Relaxed surfaces of SbSn5Te4 (R-3m)

Miller indices refer to the conventional cell with roughly a = 4.4 Å, c = 54.4 Å. A slab's termination, or an adsorbate's site, needn't be the most stable one. Unless it was free, the lattice is the bulk crystal's, which may come from another functional.

A (10-17) slab (6 Sb, 30 Sn and 24 Te atoms), relaxed in r2SCAN+rVV10:
60
Lattice="8.8433 0 0 -2.2108 20.2413 0 0 0 24.588" pbc="T T F"
Sn 2.212 4.377 7.313
Te 4.389 6.335 7.46
Te 0.082 6.361 7.461
Sn 2.255 8.441 7.978
Sn 6.604 8.787 8.029
Te -0.043 10.882 8.209
Te 4.491 10.883 8.239
Sn 6.605 13.044 8.831
Sn 2.23 13.151 8.846
Sb 0.003 15.167 8.828
Sb 4.429 15.197 8.812
Sn 2.207 17.209 9.352
Sn 6.659 17.217 9.437
Te 0 19.528 9.4
Te 4.432 19.51 9.387
Sn -0.002 1.259 9.85
Sn 4.464 1.268 9.865
Te 6.641 3.662 10.128
Te 2.217 3.679 10.186
Sn -0.047 5.79 10.378
Sn 4.498 5.767 10.376
Te 2.222 8.042 10.906
Te 6.637 8.067 10.882
Sn 0.044 10.241 11.13
Sn 4.397 10.247 11.344
Te 2.209 12.447 11.749
Te 6.646 12.448 11.755
Sn -0.013 14.808 11.818
Sn 4.433 14.813 11.791
Sb 2.211 16.861 12.254
Sb 6.633 16.861 12.334
Te 0.002 1.033 12.839
Te 4.408 1.032 12.833
Sn 0.013 18.913 12.77
Sn 4.41 18.909 12.797
Sn 6.657 3.233 13.244
Sn 2.166 3.239 13.458
Te -0.011 5.438 13.682
Te 4.417 5.413 13.706
Sn 2.258 7.69 14.21
Sn 6.556 7.713 14.212
Te -0.006 9.801 14.402
Te 4.413 9.819 14.46
Sn 2.213 12.221 14.738
Sn 6.59 12.212 14.723
Te 0 14.194 15.188
Te 4.411 14.212 15.201
Sn 2.184 16.504 15.151
Sn 6.637 16.512 15.236
Sn -0.019 0.329 15.742
Sn 4.449 0.436 15.757
Sb 4.414 18.525 15.776
Sb -0.003 18.555 15.76
Te 6.563 2.597 16.349
Te 2.254 2.598 16.378
Sn 4.45 4.693 16.559
Sn -0.044 5.039 16.61
Te 2.129 7.119 17.127
Te 6.665 7.145 17.128
Sn -0.001 9.103 17.275
